Relaxed structures from a DFT study of the gas-phase ligand exchange Cu(acac)2 + SiH2Cl2 → CuH(acac) + SiHCl2OC(CH3)(CHC(CH3)(O)); acac: acetylacetonate

They can include metastable forms and fragments. Learned potentials proposed many of the starting structures.

A free molecule (5 C, 2 Cl, 8 H, 2 O and 1 Si atoms, singlet), relaxed in ωB97X-D3(BJ):
18
pbc="F F F"
C -0.76 2.116 1.454
H -0.686 2.992 0.797
H -0.089 2.237 2.318
H -1.785 2.029 1.848
C -0.404 0.85 0.742
O -0.529 -0.223 1.487
C -0.013 0.814 -0.577
H 0.066 1.742 -1.142
C 0.144 -0.435 -1.232
C 0.393 -0.513 -2.709
H -0.219 -1.317 -3.143
H 1.451 -0.787 -2.856
H 0.195 0.439 -3.218
O 0.068 -1.527 -0.603
Si 0.215 -1.76 1.315
H -0.508 -3.001 1.017
Cl 2.264 -1.601 1.085
Cl 0.196 -2.055 3.416

The products' complex (10 C, 2 Cl, 1 Cu, 16 H, 4 O and 1 Si atoms, doublet), relaxed in ωB97X-D3(BJ):
34
pbc="F F F"
Cu -0.041 0.562 0.926
C 1.26 -0.173 -4.974
H 0.43 0.528 -5.152
H 2.195 0.404 -5.049
H 1.253 -0.966 -5.732
C 1.156 -0.715 -3.584
O 1.041 0.184 -2.665
C 1.167 -2.083 -3.319
H 1.264 -2.788 -4.143
C 0.948 -2.56 -2.02
C 0.822 -4.024 -1.728
H 0.781 -4.628 -2.643
H 1.694 -4.327 -1.127
H -0.076 -4.197 -1.117
O 0.83 -1.786 -1.008
C 0.199 1.382 5.035
H -0.479 1.876 5.743
H 1.154 1.927 4.998
H 0.42 0.362 5.385
C -0.373 1.308 3.64
O 0.373 0.73 2.786
C -1.641 1.857 3.379
H -2.171 2.327 4.207
C -2.276 1.828 2.126
C -3.651 2.435 1.974
H -4.037 2.846 2.916
H -4.341 1.665 1.596
H -3.604 3.232 1.216
O -1.795 1.323 1.061
Cl 1.659 2.086 -0.671
Si 1.333 -0.034 -0.931
H -0.27 0.239 -0.683
H 1.398 -0.262 0.663
Cl 3.381 -0.558 -1.107
